Relaxed surfaces of PbThCe2Ge4O16 (C2)

Miller indices refer to the conventional cell with roughly a = 7.1 Å, b = 11.3 Å, c = 7.1 Å, beta = 90.1°. A slab's termination, or an adsorbate's site, needn't be the most stable one. Unless it was free, the lattice is the bulk crystal's, which may come from another functional.

A (010) slab (4 Ce, 8 Ge, 32 O, 2 Pb and 2 Th atoms), relaxed in r2SCAN with the first 32 atoms held:
48
Lattice="7.144 0 0 0.0041 7.1491 0 0 0 26.0172" pbc="T T F"
O 1.967 0.184 6.614
O 1.634 3.283 6.61
O 5.514 3.866 6.61
O 5.181 6.965 6.614
Ge 1.81 1.736 7.436
Ge 5.338 5.414 7.436
Ce 5.41 1.817 7.475
Ce 1.738 5.332 7.475
O 0.284 1.475 8.323
O 3.324 2.013 8.347
O 3.824 5.136 8.347
O 6.864 5.674 8.323
O 5.671 3.231 9.366
O 1.478 3.918 9.366
O 5.106 0.347 9.488
O 2.042 6.802 9.488
Pb 0 0 10.326
Ge 0.002 3.575 10.258
Th 3.574 3.575 10.302
Ge 3.572 0 10.354
O 0.366 2.064 11.147
O 6.782 5.085 11.147
O 3.245 1.462 11.272
O 3.903 5.687 11.272
O 5.745 0.29 12.245
O 5.07 3.267 12.247
O 2.078 3.882 12.247
O 1.403 6.859 12.245
Ge 5.385 1.773 13.144
Ge 1.763 5.376 13.144
Ce 1.822 1.754 13.157
Ce 5.326 5.395 13.157
O 3.883 1.416 14.007
O 6.88 2.107 14.04
O 0.268 5.042 14.04
O 3.265 5.733 14.007
O 2.08 3.276 15.056
O 5.068 3.874 15.056
O 1.515 0.285 15.195
O 5.634 6.864 15.195
Pb 3.572 0 15.874
Th 0.002 3.575 16.009
Ge 3.574 3.575 15.963
Ge 0 0 16.172
O 3.784 2.022 16.842
O 3.364 5.127 16.842
O 6.981 1.538 16.964
O 0.167 5.611 16.964

A (010) slab with H added as an adsorbate (4 Ce, 8 Ge, 1 H, 32 O, 2 Pb and 2 Th atoms, net moment 0.8 μB), relaxed in r2SCAN with the first 32 atoms held:
49
Lattice="7.144 0 0 0.0041 7.1491 0 0 0 26.0172" pbc="T T F"
O 6.972 1.539 6.552
O 0.176 5.61 6.552
O 3.779 2.025 6.667
O 3.37 5.124 6.667
Ge 0 0 7.342
Th 0.002 3.575 7.507
Pb 3.572 0 7.633
Ge 3.574 3.575 7.551
O 1.512 0.296 8.316
O 5.636 6.853 8.316
O 2.081 3.277 8.463
O 5.067 3.872 8.463
O 3.898 1.406 9.483
O 6.884 2.108 9.483
O 0.264 5.041 9.483
O 3.25 5.743 9.483
Ce 1.822 1.754 10.36
Ge 5.385 1.773 10.373
Ge 1.763 5.376 10.373
Ce 5.326 5.395 10.36
O 5.745 0.29 11.272
O 5.07 3.267 11.27
O 2.078 3.882 11.27
O 1.403 6.859 11.272
O 3.245 1.462 12.245
O 3.903 5.687 12.245
O 0.366 2.064 12.37
O 6.782 5.085 12.37
Pb 0 0 13.191
Ge 3.572 0 13.163
Th 3.574 3.575 13.215
Ge 0.002 3.575 13.259
O 5.013 0.331 14.162
O 5.705 3.213 14.214
O 1.443 3.961 14.199
O 2.137 6.798 14.15
O 3.332 2.121 15.205
O 3.85 5.025 15.242
O 0.34 1.507 15.578
O 6.79 5.678 15.65
Ce 5.404 1.709 15.969
Ce 1.759 5.422 16.027
Ge 1.928 1.864 16.288
Ge 5.261 5.139 16.286
O 1.793 3.456 17.032
O 2.318 0.317 17.059
O 5.402 3.588 17.067
O 4.909 6.631 17.272
H 3.948 6.832 17.397

A (010) slab (4 Ce, 8 Ge, 32 O, 2 Pb and 2 Th atoms), relaxed in r2SCAN with the first 32 atoms held:
48
Lattice="7.144 0 0 0.0041 7.1491 0 0 0 26.0172" pbc="T T F"
O 6.972 1.539 6.552
O 0.176 5.61 6.552
O 3.779 2.025 6.667
O 3.37 5.124 6.667
Ge 0 0 7.342
Th 0.002 3.575 7.507
Pb 3.572 0 7.633
Ge 3.574 3.575 7.551
O 1.512 0.296 8.316
O 5.636 6.853 8.316
O 2.081 3.277 8.463
O 5.067 3.872 8.463
O 3.898 1.406 9.483
O 6.884 2.108 9.483
O 0.264 5.041 9.483
O 3.25 5.743 9.483
Ce 1.822 1.754 10.36
Ge 5.385 1.773 10.373
Ge 1.763 5.376 10.373
Ce 5.326 5.395 10.36
O 5.745 0.29 11.272
O 5.07 3.267 11.27
O 2.078 3.882 11.27
O 1.403 6.859 11.272
O 3.245 1.462 12.245
O 3.903 5.687 12.245
O 0.366 2.064 12.37
O 6.782 5.085 12.37
Pb 0 0 13.191
Ge 3.572 0 13.163
Th 3.574 3.575 13.215
Ge 0.002 3.575 13.259
O 5.109 0.347 14.029
O 2.042 6.801 14.03
O 5.672 3.232 14.153
O 1.477 3.914 14.154
O 0.288 1.472 15.198
O 3.33 2.011 15.17
O 3.826 5.135 15.174
O 6.866 5.677 15.195
Ce 5.416 1.822 16.047
Ce 1.739 5.328 16.047
Ge 1.816 1.732 16.08
Ge 5.34 5.417 16.082
O 1.977 0.178 16.9
O 1.644 3.276 16.912
O 5.526 3.871 16.912
O 5.184 6.968 16.904

A (010) slab (4 Ce, 8 Ge, 32 O, 2 Pb and 2 Th atoms), relaxed in HSE06+D4 with the first 32 atoms held:
48
Lattice="7.144 0 0 0.0041 7.1491 0 0 0 26.0172" pbc="T T F"
O 6.972 1.539 6.552
O 0.176 5.61 6.552
O 3.779 2.025 6.667
O 3.37 5.124 6.667
Ge 0 0 7.342
Th 0.002 3.575 7.507
Pb 3.572 0 7.633
Ge 3.574 3.575 7.551
O 1.512 0.296 8.316
O 5.636 6.853 8.316
O 2.081 3.277 8.463
O 5.067 3.872 8.463
O 3.898 1.406 9.483
O 6.884 2.108 9.483
O 0.264 5.041 9.483
O 3.25 5.743 9.483
Ce 1.822 1.754 10.36
Ge 5.385 1.773 10.373
Ge 1.763 5.376 10.373
Ce 5.326 5.395 10.36
O 5.745 0.29 11.272
O 5.07 3.267 11.27
O 2.078 3.882 11.27
O 1.403 6.859 11.272
O 3.245 1.462 12.245
O 3.903 5.687 12.245
O 0.366 2.064 12.37
O 6.782 5.085 12.37
Pb 0 0 13.191
Ge 3.572 0 13.163
Th 3.574 3.575 13.215
Ge 0.002 3.575 13.259
O 5.12 0.346 14.005
O 2.028 6.803 14.005
O 5.664 3.225 14.133
O 1.484 3.924 14.133
O 3.329 2.003 15.139
O 3.819 5.146 15.139
O 0.275 1.483 15.163
O 6.873 5.666 15.163
Ge 1.807 1.742 16.039
Ce 5.406 1.809 15.984
Ce 1.742 5.34 15.984
Ge 5.341 5.407 16.039
O 1.953 0.176 16.837
O 1.649 3.306 16.84
O 5.499 3.843 16.84
O 5.195 6.973 16.837

A (010) slab with H added as an adsorbate (4 Ce, 8 Ge, 1 H, 32 O, 2 Pb and 2 Th atoms, net moment 1 μB), relaxed in HSE06+D4 with the first 32 atoms held:
49
Lattice="7.144 0 0 0.0041 7.1491 0 0 0 26.0172" pbc="T T F"
O 6.972 1.539 6.552
O 0.176 5.61 6.552
O 3.779 2.025 6.667
O 3.37 5.124 6.667
Ge 0 0 7.342
Th 0.002 3.575 7.507
Pb 3.572 0 7.633
Ge 3.574 3.575 7.551
O 1.512 0.296 8.316
O 5.636 6.853 8.316
O 2.081 3.277 8.463
O 5.067 3.872 8.463
O 3.898 1.406 9.483
O 6.884 2.108 9.483
O 0.264 5.041 9.483
O 3.25 5.743 9.483
Ce 1.822 1.754 10.36
Ge 5.385 1.773 10.373
Ge 1.763 5.376 10.373
Ce 5.326 5.395 10.36
O 5.745 0.29 11.272
O 5.07 3.267 11.27
O 2.078 3.882 11.27
O 1.403 6.859 11.272
O 3.245 1.462 12.245
O 3.903 5.687 12.245
O 0.366 2.064 12.37
O 6.782 5.085 12.37
Pb 0 0 13.191
Ge 3.572 0 13.163
Th 3.574 3.575 13.215
Ge 0.002 3.575 13.259
O 2.137 6.781 14.138
O 5.011 0.343 14.156
O 5.698 3.213 14.199
O 1.452 3.963 14.181
O 3.333 2.12 15.179
O 3.846 5.025 15.213
O 0.319 1.528 15.567
O 6.808 5.646 15.63
Ce 5.4 1.719 15.919
Ce 1.762 5.416 15.976
Ge 5.264 5.132 16.244
Ge 1.921 1.867 16.251
O 2.302 0.308 17
O 1.802 3.471 16.973
O 5.386 3.574 17.012
O 4.909 6.64 17.203
H 3.951 6.84 17.331
